Relaxed surfaces of OBa7Te6 (R-3)

Miller indices refer to the conventional cell with roughly a = 12.8 Å, c = 11.8 Å. A slab's termination, or an adsorbate's site, needn't be the most stable one. Unless it was free, the lattice is the bulk crystal's, which may come from another functional.

A (3-2-12) slab with H added as an adsorbate (21 Ba, 1 H, 3 O and 18 Te atoms), relaxed in RPBE with the first 28 atoms held:
43
Lattice="11.0342 0 0 -2.1761 15.4248 0 0 0 23.4392" pbc="T T F"
Te 5.473 5.408 6.726
Te 0.878 3.358 6.829
Ba 2.212 6.707 6.933
Te 9.919 7.86 6.921
Te 3.246 9.999 6.944
Te 7.787 12.08 6.905
Ba 4.052 2.257 7.047
Ba 6.504 8.881 7.041
Te 1.109 14.395 6.977
Ba 10.466 0.076 7.116
Ba 8.787 4.727 7.059
Ba 4.631 13.675 7.112
Ba 0.032 11.126 7.572
O 8.093 0.307 7.731
Ba 7.711 1.075 10.137
Te 2.217 6.63 10.425
Te 4.457 13.188 10.435
Te 4.415 2.139 10.478
Ba 1.088 3.294 10.47
Te 8.796 4.449 10.461
Ba -0.992 8.013 10.457
Te 6.577 8.826 10.504
Ba 2.996 10.022 10.457
O 0 11.007 10.47
Ba 8.038 11.992 10.482
Ba 0.992 14 10.482
Te 8.817 15.384 10.514
Ba 5.5 5.514 10.802
Ba -0.018 10.932 13.261
O 5.097 6.28 13.402
Ba 4.418 1.853 13.905
Ba 9.117 4.292 13.913
Ba 2.376 6.643 13.887
Ba 6.51 8.684 13.891
Ba 4.505 13.181 13.877
H 5.431 5.622 14.044
Te 9.92 7.636 13.977
Te 3.255 9.938 14.035
Te 7.783 12.006 14.005
Te 1.103 14.143 14.026
Ba 8.836 15.329 13.987
Te 1.296 3.281 14.119
Te 7.745 1.142 14.186

A (3-2-12) slab with H added as an adsorbate (21 Ba, 1 H, 3 O and 18 Te atoms, net moment 1 μB), relaxed in RPBE with the first 28 atoms held:
43
Lattice="11.0342 0 0 -2.1761 15.4248 0 0 0 23.4392" pbc="T T F"
Te 5.473 5.408 6.726
Te 0.878 3.358 6.829
Ba 2.212 6.707 6.933
Te 9.919 7.86 6.921
Te 3.246 9.999 6.944
Te 7.787 12.08 6.905
Ba 4.052 2.257 7.047
Ba 6.504 8.881 7.041
Te 1.109 14.395 6.977
Ba 10.466 0.076 7.116
Ba 8.787 4.727 7.059
Ba 4.631 13.675 7.112
Ba 0.032 11.126 7.572
O 8.093 0.307 7.731
Ba 7.711 1.075 10.137
Te 2.217 6.63 10.425
Te 4.457 13.188 10.435
Te 4.415 2.139 10.478
Ba 1.088 3.294 10.47
Te 8.796 4.449 10.461
Ba -0.992 8.013 10.457
Te 6.577 8.826 10.504
Ba 2.996 10.022 10.457
O 0 11.007 10.47
Ba 8.038 11.992 10.482
Ba 0.992 14 10.482
Te 8.817 15.384 10.514
Ba 5.5 5.514 10.802
Ba -0.017 10.946 13.33
O 4.993 6.447 13.375
H 5.393 5.704 13.881
Ba 2.375 6.625 13.92
Ba 6.484 8.655 13.919
Ba 4.511 13.181 13.891
Ba 4.495 1.959 13.952
Ba 9 4.284 13.96
Te 9.911 7.651 13.958
Te 3.235 9.953 14.031
Te 7.79 12.005 14.002
Te 1.131 14.183 14.007
Ba 8.863 15.341 14.004
Te 1.26 3.274 14.084
Te 7.79 1.056 14.174

A (3-2-12) slab (21 Ba, 3 O and 18 Te atoms), relaxed in RPBE with the first 28 atoms held:
42
Lattice="11.0342 0 0 -2.1761 15.4248 0 0 0 23.4392" pbc="T T F"
Te 5.473 5.408 6.726
Te 0.878 3.358 6.829
Ba 2.212 6.707 6.933
Te 9.919 7.86 6.921
Te 3.246 9.999 6.944
Te 7.787 12.08 6.905
Ba 4.052 2.257 7.047
Ba 6.504 8.881 7.041
Te 1.109 14.395 6.977
Ba 10.466 0.076 7.116
Ba 8.787 4.727 7.059
Ba 4.631 13.675 7.112
Ba 0.032 11.126 7.572
O 8.093 0.307 7.731
Ba 7.711 1.075 10.137
Te 2.217 6.63 10.425
Te 4.457 13.188 10.435
Te 4.415 2.139 10.478
Ba 1.088 3.294 10.47
Te 8.796 4.449 10.461
Ba -0.992 8.013 10.457
Te 6.577 8.826 10.504
Ba 2.996 10.022 10.457
O 0 11.007 10.47
Ba 8.038 11.992 10.482
Ba 0.992 14 10.482
Te 8.817 15.384 10.514
Ba 5.5 5.514 10.802
O 5.102 6.289 13.206
Ba -0.04 10.897 13.364
Ba 2.736 6.521 13.821
Ba 6.382 8.346 13.826
Ba 4.422 1.875 13.878
Ba 9.149 4.338 13.889
Ba 4.525 13.141 13.895
Te 9.884 7.632 13.965
Te 3.231 9.941 14.032
Te 7.788 12.045 13.995
Te 1.117 14.17 14.015
Ba 8.828 15.322 14.004
Te 1.293 3.246 14.104
Te 7.731 1.192 14.204
